Relaxed point defects in LiGaTe2 (I-42d)

Each is one defect in a periodic cell, named by the atoms that it adds and removes. Nearby atoms may have rearranged, and its site needn't be the most stable one. Unless it was free, the lattice is the bulk crystal's, which may come from another functional.

One Te vacancy (Ga12Li12Te23, charge -2), relaxed in r2SCAN+rVV10:
47
Lattice="-9.5018 3.1673 -5.877 -3.1673 9.5018 5.877 3.1673 9.5018 -5.877" pbc="T T T"
Li -6.281 9.548 -8.829
Te -7.931 7.94 -7.432
Te -7.773 14.109 -7.396
Te -4.697 11.077 -7.228
Li -9.423 15.797 -5.945
Ga -7.003 5.878 -5.753
Li -3.258 9.285 -5.751
Ga -6.308 12.511 -5.841
Ga -6.253 18.99 -5.802
Li -9.118 3.474 -5.67
Te -5.123 7.689 -4.474
Te 1.574 8.001 -4.496
Te -1.455 11.055 -4.442
Te -4.842 14.215 -4.425
Te -7.801 17.381 -4.409
Te -7.873 11.058 -4.326
Ga -6.902 3.562 -3.104
Li -9.21 6.147 -3.093
Li -3.247 6.383 -2.981
Ga -6.306 9.406 -2.968
Ga 0.061 9.512 -2.969
Li -3.148 12.644 -2.969
Li -9.472 12.728 -2.889
Ga -6.356 15.756 -2.905
Te -4.722 4.595 -1.551
Te -1.568 8.04 -1.508
Te -4.764 10.968 -1.484
Te -1.547 14.362 -1.496
Te -4.718 17.344 -1.531
Te -1.446 1.727 -1.42
Te -7.888 7.962 -1.436
Te -11.033 11.007 -1.388
Te -7.976 14.405 -1.392
Ga -3.153 3.209 -0.034
Li -6.215 6.262 -0.015
Li -0.011 6.338 -0.025
Ga -3.126 9.543 -0.01
Li -6.461 12.599 -0.042
Ga -3.135 15.881 -0.044
Te -4.694 14.295 1.36
Te -1.604 4.707 1.53
Te -4.587 7.936 1.484
Te -1.668 11.145 1.467
Te -8.182 11.202 1.563
Li -6.32 9.644 2.912
Ga -3.173 12.828 2.91
Ga -3.083 6.365 2.969

One Te vacancy (Ga12Li12Te23, charge +1, atomic moments summing to 0.5 μB), loosely relaxed in r2SCAN+rVV10:
47
Lattice="-9.5018 3.1673 -5.877 -3.1673 9.5018 5.877 3.1673 9.5018 -5.877" pbc="T T T"
Li -6.564 9.314 -8.81
Ga -2.871 12.115 -8.377
Te -7.844 14.135 -7.392
Te -4.873 10.999 -7.303
Te -8.146 7.744 -7.139
Ga -5.57 7.306 -6.815
Li -9.473 15.811 -5.913
Ga -6.427 18.894 -5.863
Ga 0.032 12.645 -5.824
Ga -6.304 12.684 -5.841
Li -3.23 9.325 -5.677
Te -4.698 14.216 -4.484
Te 1.481 7.903 -4.392
Te -7.818 11.147 -4.379
Te -1.483 11.067 -4.397
Te -7.825 17.333 -4.321
Te -5.01 7.773 -4.249
Ga -6.225 15.685 -2.989
Li -3.188 18.958 -2.954
Li -3.132 6.316 -2.946
Li -9.582 6.465 -2.907
Ga -0.002 9.488 -2.93
Ga -6.329 9.575 -2.924
Li -3.143 12.632 -2.897
Li -9.532 12.7 -2.939
Ga -0.031 15.854 -2.933
Te -1.623 1.697 -1.512
Te -4.764 4.581 -1.468
Te -7.916 8.041 -1.474
Te -1.634 8.067 -1.465
Te -11.075 10.979 -1.454
Te -7.915 14.362 -1.512
Te -1.578 14.354 -1.46
Te -4.789 17.299 -1.477
Te -4.804 11.063 -1.411
Li -6.308 6.373 -0.068
Li -0.165 18.903 -0.147
Li -0.04 6.495 0.024
Ga -3.197 9.564 0.009
Li -6.366 12.77 0.032
Ga -3.175 15.851 -0.021
Te -1.688 4.812 1.441
Te -4.659 7.923 1.449
Te -8.044 11.057 1.391
Te -4.665 14.281 1.447
Te -1.674 11.11 1.467
Ga -3.178 12.696 2.893

One Te vacancy (Ga12Li12Te23, charge -1, atomic moments summing to 0.6 μB), relaxed in r2SCAN+rVV10:
47
Lattice="-9.5018 3.1673 -5.877 -3.1673 9.5018 5.877 3.1673 9.5018 -5.877" pbc="T T T"
Li -6.327 12.599 -11.66
Li -6.327 9.427 -8.631
Te -4.726 11.346 -7.5
Te -7.895 14.197 -7.403
Te -7.872 7.655 -7.187
Li -3.284 9.513 -5.997
Li -9.448 9.484 -5.944
Ga -6.311 12.65 -5.937
Li -9.49 15.84 -5.872
Ga -6.292 18.976 -5.838
Ga -6.545 5.83 -5.485
Te -4.906 7.838 -4.479
Te -1.511 11.074 -4.483
Te -4.844 14.267 -4.452
Te -7.791 11.076 -4.435
Te -7.815 17.399 -4.367
Te 1.485 7.851 -4.325
Ga -6.563 3.64 -3.358
Li -9.51 6.395 -3.009
Li -3.138 6.419 -2.97
Ga -6.267 9.468 -2.992
Ga -0.014 9.542 -2.968
Li -3.161 12.685 -2.997
Li -9.429 12.659 -2.927
Ga -6.353 15.765 -2.893
Li -3.202 19.068 -2.905
Te -4.713 4.686 -1.59
Te -7.884 8 -1.502
Te -1.552 8.05 -1.46
Te -4.715 10.988 -1.498
Te -1.58 14.356 -1.473
Te -4.745 17.299 -1.458
Te -1.531 1.665 -1.392
Te -11.049 10.991 -1.435
Te -7.889 14.284 -1.388
Ga -3.204 3.205 -0.063
Li -6.258 6.312 -0.05
Ga -3.146 9.528 0.01
Li -6.321 12.572 0.008
Ga -3.181 15.813 0.026
Te -1.707 4.799 1.433
Te -4.666 7.966 1.488
Te -8.095 11.138 1.5
Te -1.656 11.085 1.501
Te -4.654 14.212 1.491
Ga -3.175 6.377 2.953
Ga -3.127 12.692 3.001

One Li vacancy (Ga12Li11Te24, charge -1), relaxed in r2SCAN+rVV10:
47
Lattice="-9.5018 3.1673 -5.877 -3.1673 9.5018 5.877 3.1673 9.5018 -5.877" pbc="T T T"
Li -6.377 9.563 -8.9
Te -7.902 7.841 -7.375
Te -4.762 11.197 -7.371
Te -7.924 14.158 -7.362
Ga -6.381 6.316 -5.862
Li -3.177 9.51 -5.894
Ga -6.345 12.675 -5.89
Te -7.871 4.618 -4.56
Te 1.543 8.042 -4.547
Te -4.865 7.911 -4.414
Te -7.835 11.096 -4.394
Te -1.492 11.091 -4.413
Te -4.85 14.254 -4.413
Te -7.816 17.416 -4.41
Ga -6.351 3.199 -2.992
Li -9.458 6.263 -3.032
Ga 0.027 9.469 -2.99
Li -3.172 6.329 -2.95
Ga -6.341 9.497 -2.94
Li -9.576 12.618 -2.867
Li -3.174 12.662 -2.948
Ga -6.339 15.836 -2.932
Te -4.755 4.651 -1.481
Te -7.944 8.014 -1.495
Te -1.574 8.014 -1.489
Te -4.753 10.979 -1.459
Te -1.601 14.348 -1.48
Te -7.932 14.355 -1.471
Te -4.747 17.306 -1.456
Te -1.462 1.635 -1.328
Te -11.211 11.038 -1.316
Ga -3.148 3.144 -0.036
Li 0 6.322 -0.007
Li -6.332 6.351 -0.006
Ga -9.523 9.531 -0.023
Ga -3.15 9.495 0.01
Li -6.352 12.67 0.01
Li -0.012 12.672 -0.009
Ga -3.13 15.853 0.042
Te -1.684 4.752 1.475
Te -4.634 7.911 1.486
Te -7.994 11.051 1.498
Te -1.679 11.087 1.487
Te -4.643 14.246 1.479
Ga -3.121 6.348 2.987
Li -6.266 9.531 3.016
Ga -3.201 12.644 2.986

One Ga vacancy (Ga11Li12Te24, charge -3), relaxed in r2SCAN+rVV10:
47
Lattice="-9.5018 3.1673 -5.877 -3.1673 9.5018 5.877 3.1673 9.5018 -5.877" pbc="T T T"
Li -6.319 12.642 -11.712
Ga -3.155 12.512 -8.77
Li -6.221 9.652 -8.651
Li -6.453 15.667 -8.678
Te -7.931 7.83 -7.323
Te -4.784 11.408 -7.212
Te -7.947 14.032 -7.152
Li -3.326 9.559 -5.968
Ga -6.337 6.283 -5.879
Ga -0.041 12.682 -5.87
Li -9.441 15.87 -5.925
Ga -6.309 18.952 -5.866
Li -9.505 9.573 -5.796
Li -3.185 15.707 -5.768
Te -7.652 11.055 -4.573
Te -1.569 11.106 -4.454
Te -5.033 14.233 -4.531
Te -7.786 4.711 -4.371
Te -4.863 7.864 -4.399
Te 1.467 7.97 -4.306
Te -7.829 17.499 -4.322
Li -9.358 12.533 -3.113
Li -3.308 12.796 -3.065
Li -3.139 6.328 -2.981
Ga -6.511 9.443 -3.017
Ga -6.198 15.841 -3.001
Li -3.171 18.994 -2.937
Ga -0.019 9.701 -2.848
Te -4.787 10.928 -1.557
Te -7.929 14.383 -1.553
Te -1.578 1.682 -1.451
Te -4.704 4.66 -1.525
Te -1.615 8.03 -1.5
Te -11.033 10.99 -1.481
Te -1.609 14.381 -1.472
Te -7.928 7.9 -1.418
Te -4.76 17.386 -1.393
Li -6.315 12.694 -0.131
Ga -3.201 9.514 -0.045
Ga -3.127 15.92 0.035
Te -7.931 11.083 1.385
Te -1.676 11.075 1.448
Te -4.622 14.236 1.434
Te -1.663 4.711 1.496
Te -4.642 7.902 1.476
Ga -3.135 12.658 2.943
Ga -3.138 6.328 2.95

One Ga vacancy (Ga11Li12Te24, charge -2, atomic moments summing to 0.6 μB), loosely relaxed in r2SCAN+rVV10:
47
Lattice="-9.5018 3.1673 -5.877 -3.1673 9.5018 5.877 3.1673 9.5018 -5.877" pbc="T T T"
Ga -3.18 12.579 -8.797
Li -6.278 9.601 -8.684
Li -6.356 15.701 -8.699
Te -7.95 7.836 -7.324
Te -4.931 11.498 -7.271
Te -7.807 13.944 -7.204
Ga -6.324 6.319 -5.899
Li -3.338 9.624 -5.931
Ga -0.009 12.675 -5.865
Li -9.428 15.823 -5.876
Ga -6.309 18.967 -5.875
Li -9.476 22.155 -5.857
Li -9.519 9.528 -5.776
Li -3.179 15.717 -5.754
Te -7.702 11.055 -4.556
Te -5.051 14.26 -4.523
Te -7.789 4.748 -4.407
Te -4.866 7.908 -4.411
Te 1.491 7.918 -4.371
Te -1.508 11.105 -4.398
Te -7.826 17.491 -4.343
Li -9.38 12.549 -3.084
Li -3.296 12.803 -3.067
Li -3.161 6.325 -2.978
Ga -6.485 9.484 -3.008
Ga -6.22 15.857 -2.976
Ga 0.033 9.561 -2.88
Li -3.164 18.983 -2.94
Te -4.772 10.952 -1.551
Te -1.573 1.677 -1.462
Te -4.723 4.648 -1.491
Te -1.603 8.005 -1.487
Te -11.037 10.994 -1.476
Te -7.933 14.386 -1.544
Te -1.602 14.361 -1.473
Te -7.897 7.939 -1.411
Te -4.776 17.402 -1.391
Li -6.339 12.685 -0.11
Ga -3.198 9.51 -0.048
Ga -3.164 15.882 0.01
Te -7.966 11.083 1.43
Te -4.646 14.23 1.438
Te -1.659 4.692 1.532
Te -4.633 7.896 1.47
Te -1.676 11.058 1.454
Ga -3.142 12.662 2.934
Ga -3.138 6.33 2.959

One interstitial Te atom (Ga12Li12Te25, charge -2), relaxed in r2SCAN+rVV10:
49
Lattice="-9.5018 3.1673 -5.877 -3.1673 9.5018 5.877 3.1673 9.5018 -5.877" pbc="T T T"
Li -6.368 12.444 -11.599
Li -6.225 9.395 -8.797
Te -4.831 11.296 -7.353
Te -7.824 7.772 -7.284
Te -8.07 14.586 -7.135
Li -3.25 9.449 -6.089
Ga -6.227 6.297 -5.859
Ga -6.538 12.81 -5.917
Li -3.114 15.818 -5.824
Ga -6.246 18.966 -5.782
Te -1.451 11.013 -4.695
Te -7.918 11.057 -4.486
Te -4.74 14.044 -4.513
Te -7.756 4.707 -4.433
Te -4.804 7.968 -4.4
Te -7.352 17.338 -4.069
Te 1.472 8.198 -3.807
Li -3.286 12.181 -3.296
Li -9.506 6.335 -3.006
Ga -6.385 9.528 -2.972
Ga -6.297 3.162 -2.908
Li -3.137 6.45 -2.86
Li -9.508 12.636 -2.906
Ga -0.06 9.907 -2.788
Ga -5.872 15.668 -2.784
Li -3.177 18.937 -2.795
Te -2.064 14.367 -2.51
Te -4.71 4.7 -1.486
Te -7.886 7.989 -1.487
Te -1.684 8.287 -1.462
Te -11.056 10.87 -1.453
Te -4.873 11.08 -1.459
Te -7.808 14.319 -1.472
Te -1.498 1.605 -1.402
Te -4.542 17.211 -1.158
Li -1.064 12.555 -0.69
Li -0.002 6.453 -0.305
Ga -3.086 3.21 -0.066
Ga -3.323 9.594 0.074
Li -6.294 12.788 0.147
Ga -2.917 15.922 0.49
Te -0.648 14.793 0.561
Te -1.534 4.815 1.289
Te -4.683 7.966 1.482
Te -7.909 11.104 1.542
Te -1.705 11.068 1.481
Te -4.636 14.285 1.701
Ga -3.143 6.22 2.824
Ga -3.109 12.634 3.021

One interstitial Te atom (Ga12Li12Te25, charge -1, atomic moments summing to 0.6 μB), relaxed in r2SCAN+rVV10:
49
Lattice="-9.5018 3.1673 -5.877 -3.1673 9.5018 5.877 3.1673 9.5018 -5.877" pbc="T T T"
Li -6.342 12.531 -11.649
Li -6.209 9.454 -8.847
Te -7.808 7.787 -7.348
Te -4.809 11.29 -7.325
Te -8.008 14.54 -7.127
Li -3.2 9.485 -6.015
Ga -6.251 6.326 -5.853
Ga -6.458 12.802 -5.884
Ga -6.265 18.974 -5.795
Te -1.409 11.028 -4.598
Te -7.871 11.099 -4.457
Te -4.764 14.16 -4.451
Te -7.773 4.734 -4.416
Te -4.804 7.974 -4.395
Te -7.452 17.337 -4.144
Te 1.511 8.172 -3.922
Li -3.306 12.25 -3.287
Li -9.492 6.356 -2.983
Ga -6.352 9.55 -2.963
Ga -6.305 3.174 -2.91
Li -9.495 12.625 -2.872
Li -3.18 6.453 -2.82
Ga 0.016 9.846 -2.764
Li -3.162 18.92 -2.822
Ga -5.997 15.727 -2.738
Te -1.964 14.406 -2.424
Te -4.731 4.684 -1.453
Te -7.888 8.028 -1.496
Te -1.623 8.242 -1.46
Te -1.52 1.606 -1.414
Te -11.08 10.885 -1.446
Te -4.831 11.087 -1.446
Te -7.835 14.321 -1.435
Te -4.562 17.23 -1.173
Li -1.067 12.309 -0.75
Li 0.063 6.449 -0.267
Ga -3.086 3.201 -0.054
Li -6.325 6.339 -0.001
Ga -3.282 9.573 0.045
Li -6.316 12.748 0.144
Te -0.804 14.672 0.379
Ga -3.05 15.916 0.552
Te -1.496 4.803 1.264
Te -4.677 7.946 1.429
Te -1.711 11.015 1.526
Te -7.943 11.082 1.554
Te -4.706 14.26 1.737
Ga -3.068 6.279 2.735
Ga -3.125 12.622 3.017

Te in place of one Li atom (Ga12Li11Te25, charge +1), loosely relaxed in r2SCAN+rVV10:
48
Lattice="-9.5018 3.1673 -5.877 -3.1673 9.5018 5.877 3.1673 9.5018 -5.877" pbc="T T T"
Li -6.213 9.472 -8.805
Te -4.75 11.228 -7.369
Te -7.882 7.861 -7.328
Te -7.867 14.202 -7.345
Li -3.188 9.529 -5.943
Ga -6.345 12.649 -5.859
Ga -6.28 6.373 -5.825
Ga -0.133 12.834 -5.833
Li -3.247 15.878 -5.814
Ga -6.264 18.902 -5.783
Te -7.75 4.681 -4.553
Te -1.517 11.102 -4.45
Te -4.8 7.981 -4.406
Te -7.834 11.081 -4.379
Te -4.843 14.221 -4.393
Te -7.829 17.345 -4.412
Te 1.279 7.736 -4.283
Ga -6.327 3.223 -2.959
Li -9.373 6.215 -3.025
Li -3.157 6.358 -2.958
Li -3.121 18.815 -3.005
Ga -6.312 9.509 -2.924
Ga -0.038 9.648 -2.878
Li -9.444 12.723 -2.89
Li -3.175 12.652 -2.922
Ga -6.338 15.781 -2.935
Te -1.963 1.996 -1.786
Te -4.839 4.794 -1.467
Te -7.916 7.99 -1.507
Te -1.557 8.048 -1.486
Te -10.952 10.836 -1.532
Te -1.57 14.338 -1.473
Te -4.78 17.325 -1.503
Te -4.753 10.998 -1.435
Te -7.887 14.363 -1.413
Te -0.744 18.57 -0.607
Ga -3.308 15.729 -0.095
Li 0.002 6.352 -0.006
Ga -3.148 9.518 -0.007
Li -6.404 12.581 0.019
Li -0.022 12.637 -0.002
Te -4.56 7.848 1.417
Te -4.706 14.19 1.447
Te -1.603 4.671 1.456
Te -8.013 11.009 1.538
Te -1.661 11.058 1.517
Ga -3.118 6.235 2.883
Ga -3.081 12.742 2.912

Te in place of one Li atom (Ga12Li11Te25, charge -1), loosely relaxed in r2SCAN+rVV10:
48
Lattice="-9.5018 3.1673 -5.877 -3.1673 9.5018 5.877 3.1673 9.5018 -5.877" pbc="T T T"
Li -6.452 9.481 -9.012
Li -6.461 15.618 -8.94
Ga -2.955 12.5 -8.718
Te -4.828 11.154 -7.479
Te -7.921 7.768 -7.377
Te -8.004 14.079 -7.31
Li -3.076 9.666 -6.041
Ga -6.112 6.48 -5.945
Li -9.477 9.434 -5.855
Ga -6.348 12.638 -5.911
Ga 0.064 12.666 -5.739
Te -9.289 4.665 -5.408
Te 1.462 7.96 -4.644
Te -4.631 8.112 -4.486
Te -4.834 14.208 -4.462
Te -7.827 17.359 -4.477
Te -7.816 11.065 -4.394
Te -1.459 11.051 -4.363
Te -7.064 5.22 -3.836
Ga 0.027 9.362 -2.987
Ga -6.306 9.458 -2.976
Li -3.196 12.61 -2.975
Ga -6.378 15.752 -3.01
Li -3.267 18.774 -2.994
Li -3.253 6.283 -2.922
Li -9.654 12.541 -2.876
Ga -0.025 15.833 -2.893
Te -1.872 1.692 -1.65
Te -8.001 8.01 -1.562
Te -1.581 7.916 -1.477
Te -4.753 10.947 -1.465
Te -7.964 14.273 -1.535
Te -1.673 14.31 -1.505
Te -4.85 17.214 -1.479
Te -4.719 4.588 -1.283
Te -11.295 11.018 -1.295
Li -6.407 6.36 -0.075
Ga -9.569 9.504 -0.096
Ga -3.149 9.449 -0.026
Li -6.361 12.63 -0.035
Li -0.085 12.651 -0.035
Ga -3.235 15.763 0.041
Te -4.66 7.868 1.424
Te -7.971 10.966 1.415
Te -1.703 11.038 1.475
Te -4.737 14.188 1.482
Te -1.644 4.766 1.582
Ga -3.232 12.6 2.936

Li in place of one Te atom (Ga12Li13Te23, charge +3), relaxed in r2SCAN+rVV10:
48
Lattice="-9.5018 3.1673 -5.877 -3.1673 9.5018 5.877 3.1673 9.5018 -5.877" pbc="T T T"
Li -6.331 9.354 -8.974
Ga -2.757 12.084 -8.436
Te -7.735 14.153 -7.511
Li -7.819 17.081 -7.451
Te -7.993 7.81 -7.381
Te -4.787 11.019 -7.388
Ga -5.939 6.756 -6.366
Ga -6.216 12.698 -5.902
Li -3.081 9.391 -5.849
Ga 0.056 12.622 -5.841
Li -9.505 15.583 -5.83
Te -7.77 11.109 -4.53
Te -4.645 14.175 -4.46
Te -7.706 17.31 -4.494
Te -4.807 7.822 -4.362
Te 1.525 7.87 -4.396
Te -1.458 11.066 -4.419
Li -9.289 6.158 -3.359
Li -3.036 6.199 -3.004
Ga -6.341 9.529 -3.042
Ga 0.027 9.484 -2.985
Li -9.456 12.6 -3.033
Ga -6.13 15.764 -3.048
Li -3.096 12.592 -2.857
Te -7.926 7.943 -1.637
Te -7.879 14.345 -1.642
Te -4.696 4.566 -1.511
Te -1.583 8.017 -1.547
Te -10.976 10.939 -1.521
Te -4.805 10.954 -1.496
Te -1.425 14.294 -1.473
Te -4.662 17.255 -1.492
Te -1.514 1.671 -1.44
Li -0.132 18.746 -0.213
Li -6.329 6.298 -0.143
Li -0.003 6.42 -0.055
Ga -3.203 9.449 -0.084
Li -6.298 12.755 -0.085
Ga -9.4 9.448 -0.026
Ga -3.063 15.775 -0.023
Te -1.62 4.768 1.418
Te -4.68 7.852 1.373
Te -1.693 10.931 1.447
Te -7.855 11.022 1.364
Te -4.566 14.177 1.393
Ga -3.138 12.56 2.843
Ga -3.176 6.371 2.855
Li -6.213 9.434 2.96

Li in place of one Te atom (Ga12Li13Te23, charge -1), relaxed in r2SCAN+rVV10:
48
Lattice="-9.5018 3.1673 -5.877 -3.1673 9.5018 5.877 3.1673 9.5018 -5.877" pbc="T T T"
Li -6.066 12.556 -8.787
Li -6.257 9.485 -8.737
Te -7.923 7.897 -7.391
Te -7.765 14.112 -7.358
Te -4.641 11.079 -7.146
Li -9.467 9.539 -5.939
Li -9.411 15.864 -5.904
Ga -6.964 5.838 -5.694
Li -3.201 9.249 -5.694
Ga -6.26 12.515 -5.719
Te -5.115 7.721 -4.469
Te 1.565 7.989 -4.467
Te -1.444 11.1 -4.469
Te -4.815 14.267 -4.397
Te -7.776 17.43 -4.387
Te -7.871 11.072 -4.294
Ga -6.703 3.603 -3.17
Li -9.336 6.364 -2.993
Li -3.214 6.423 -3.03
Ga 0.024 9.552 -2.976
Li -3.13 12.67 -2.971
Ga -6.276 9.429 -2.949
Li -9.439 12.789 -2.885
Ga -6.341 15.799 -2.879
Te -1.545 1.8 -1.56
Te -4.723 4.699 -1.558
Te -1.554 8.055 -1.523
Te -10.99 11.006 -1.456
Te -4.728 10.999 -1.495
Te -1.493 14.373 -1.526
Te -4.673 17.391 -1.536
Te -7.863 8.012 -1.396
Te -7.939 14.437 -1.377
Ga -3.168 3.247 -0.085
Li -6.407 12.636 -0.075
Ga -3.128 15.849 -0.116
Li -6.227 6.314 0.01
Ga -3.101 9.573 -0.029
Ga -9.415 9.536 0.084
Te -4.664 14.327 1.336
Te -1.606 4.744 1.447
Te -4.564 7.965 1.461
Te -8.123 11.241 1.539
Te -1.637 11.162 1.454
Li -6.316 9.628 2.836
Ga -3.057 6.38 2.911
Ga -3.135 12.858 2.866
Li -3.157 9.577 5.64

Ga in place of one Te atom (Ga13Li12Te23, charge +1), relaxed in r2SCAN+rVV10:
48
Lattice="-9.5018 3.1673 -5.877 -3.1673 9.5018 5.877 3.1673 9.5018 -5.877" pbc="T T T"
Li -6.255 9.483 -8.886
Ga -3.268 12.56 -8.566
Li -6.632 16.092 -8.489
Te -7.956 7.884 -7.488
Te -7.861 14.033 -7.342
Te -4.75 10.991 -7.183
Ga -6.417 6.325 -6.141
Li -9.447 15.804 -5.931
Ga -6.305 12.588 -5.806
Ga 0.035 12.682 -5.797
Li -3.107 9.345 -5.72
Ga -7.042 4.632 -4.462
Te -7.761 17.417 -4.481
Te -4.952 7.738 -4.425
Te 1.447 7.847 -4.357
Te -7.849 11.024 -4.409
Te -1.454 11.075 -4.373
Te -4.774 14.21 -4.437
Li -9.495 12.701 -3.06
Li -3.185 6.244 -2.969
Ga -6.327 9.452 -2.989
Ga -6.232 15.866 -3.032
Ga -0.028 9.455 -2.915
Li -3.114 12.675 -2.911
Te -7.885 14.397 -1.65
Te -1.652 7.976 -1.499
Te -4.76 10.965 -1.545
Te -11.004 11.064 -1.475
Te -1.517 14.381 -1.472
Te -4.709 17.352 -1.503
Te -1.53 1.764 -1.434
Te -4.732 4.601 -1.411
Te -7.854 8.012 -1.43
Li -6.364 12.679 -0.158
Li -0.315 18.73 -0.243
Li -0.005 6.346 -0.077
Li -6.267 6.332 0.033
Ga -9.452 9.541 0
Ga -3.201 9.502 -0.037
Ga -3.175 15.812 -0.038
Te -1.693 11.101 1.388
Te -4.712 14.218 1.361
Te -1.654 4.832 1.47
Te -4.677 7.989 1.507
Te -8.057 11.228 1.452
Ga -3.187 12.687 2.83
Ga -3.158 6.423 2.944
Li -6.346 9.636 2.95

Ga in place of one Te atom (Ga13Li12Te23, charge +3), loosely relaxed in r2SCAN+rVV10:
48
Lattice="-9.5018 3.1673 -5.877 -3.1673 9.5018 5.877 3.1673 9.5018 -5.877" pbc="T T T"
Li -6.393 9.38 -8.896
Li -6.461 15.939 -8.781
Ga -2.856 12.172 -8.282
Te -7.898 14.154 -7.384
Te -8.081 7.862 -7.349
Te -4.894 11.08 -7.321
Ga -6.111 6.752 -6.251
Ga -6.393 18.9 -5.89
Li 2.929 9.425 -5.849
Ga -6.355 12.739 -5.836
Li -3.235 9.481 -5.735
Te -7.843 11.11 -4.445
Te -1.463 11.117 -4.404
Te -4.73 14.195 -4.408
Te -7.811 17.334 -4.397
Te -4.911 7.827 -4.291
Te 1.43 7.879 -4.309
Li -3.124 6.232 -2.958
Li -9.584 12.626 -3.04
Ga -6.136 15.87 -3.039
Ga -0.052 9.502 -2.908
Ga -6.392 9.57 -2.945
Li -3.081 12.658 -2.861
Li -3.106 19.002 -2.803
Te -7.972 14.391 -1.612
Te -7.93 8.024 -1.503
Te -1.702 8.047 -1.512
Te -4.8 11.031 -1.499
Te -1.564 1.754 -1.414
Te -4.768 4.649 -1.424
Te -1.55 14.425 -1.426
Te -4.803 17.367 -1.401
Te -11.083 11.062 -1.349
Li 0.001 12.649 -0.057
Li -6.305 12.763 -0.085
Li -6.364 6.379 0
Li -0.086 6.484 -0.04
Ga -3.236 9.539 -0.027
Ga -3.178 15.864 0.015
Ga -3.112 3.228 0.102
Ga -9.796 13.254 0.423
Te -8.015 11.096 1.413
Te -1.685 11.08 1.41
Te -4.66 14.233 1.428
Te -1.658 4.89 1.487
Te -4.714 7.984 1.472
Ga -3.188 12.616 2.848
Ga -3.247 6.41 2.921

Ga in place of one Te atom (Ga13Li12Te23, charge -1), loosely relaxed in r2SCAN+rVV10:
48
Lattice="-9.5018 3.1673 -5.877 -3.1673 9.5018 5.877 3.1673 9.5018 -5.877" pbc="T T T"
Li -6.289 9.459 -8.716
Ga -3.678 13.065 -8.516
Te -7.783 14.084 -7.371
Te -7.867 7.762 -7.275
Te -4.717 11.058 -7.13
Li -9.417 15.822 -5.961
Li -9.442 9.479 -5.882
Li -3.076 9.378 -5.769
Ga -6.331 12.56 -5.772
Ga -6.416 6.07 -5.682
Ga -7.648 3.99 -4.941
Te -4.786 14.25 -4.466
Te 1.537 7.837 -4.396
Te -4.877 7.896 -4.378
Te -1.396 11.048 -4.402
Te -7.803 17.437 -4.437
Te -7.88 11.087 -4.283
Li -3.152 12.629 -2.991
Ga -6.246 15.872 -3.001
Li -9.347 6.266 -2.946
Li -3.176 6.342 -2.928
Ga -6.295 9.495 -2.91
Ga 0.079 9.465 -2.942
Li -9.458 12.785 -2.834
Te -1.608 1.674 -1.635
Te -11.148 10.974 -1.595
Te -4.644 17.409 -1.573
Te -1.528 8.012 -1.462
Te -1.576 14.323 -1.516
Te -7.776 14.455 -1.487
Te -4.684 4.613 -1.445
Te -7.895 8.053 -1.407
Te -4.728 11.006 -1.43
Li -0.223 18.833 -0.232
Ga -3.151 15.852 -0.056
Ga -3.101 3.13 -0.04
Li -6.244 6.33 -0.043
Ga -3.098 9.52 -0.001
Ga -9.565 9.587 -0.029
Li -6.36 12.682 -0.01
Te -4.624 7.945 1.439
Te -8.437 11.488 1.37
Te -4.642 14.277 1.428
Te -1.597 4.683 1.463
Te -1.612 11.128 1.452
Li -6.499 9.736 2.636
Ga -3.162 6.265 2.848
Ga -3.105 12.741 2.922

Ga in place of one Te atom (Ga13Li12Te23, charge -3), relaxed in r2SCAN+rVV10:
48
Lattice="-9.5018 3.1673 -5.877 -3.1673 9.5018 5.877 3.1673 9.5018 -5.877" pbc="T T T"
Li -6.297 9.446 -8.8
Te -4.712 11.121 -7.352
Te -7.911 14.146 -7.386
Te -7.875 7.782 -7.348
Ga -6.304 12.627 -5.95
Ga -6.468 6.049 -5.757
Li -3.245 9.421 -5.835
Li 2.645 9.783 -5.509
Ga -7.844 4.39 -4.574
Te -4.769 14.274 -4.552
Te -1.485 11.014 -4.463
Te -7.765 17.469 -4.49
Te -4.924 7.857 -4.388
Te -7.853 11.111 -4.441
Te 1.391 7.793 -4.331
Li -9.481 6.095 -3.287
Ga -6.315 3.185 -3.141
Ga -6.358 9.509 -2.979
Li -3.072 12.731 -2.996
Ga -6.259 15.841 -3.041
Li -3.199 6.328 -2.899
Ga -0.05 9.459 -2.913
Li -9.504 12.72 -2.854
Li -3.002 18.719 -2.926
Te -1.61 1.63 -1.611
Te -8.141 8.181 -1.589
Te -4.755 11.046 -1.554
Te -7.817 14.416 -1.557
Te -4.78 4.596 -1.5
Te -1.534 14.469 -1.549
Te -1.617 8.022 -1.403
Te -4.751 17.298 -1.443
Te -10.938 11.857 -0.667
Li -6.382 6.469 -0.218
Ga -3.146 3.139 -0.09
Li -0.039 12.734 -0.083
Li -0.036 6.2 0.012
Ga -3.278 9.527 0.002
Li -6.408 12.613 -0.022
Ga -3.2 15.713 -0.031
Ga -9.459 9.794 0.122
Te -1.728 4.611 1.445
Te -4.597 7.806 1.372
Te -1.681 11.086 1.425
Te -4.713 14.191 1.473
Te -7.753 10.928 1.682
Ga -3.129 12.68 2.939
Ga -2.635 6.671 3.154
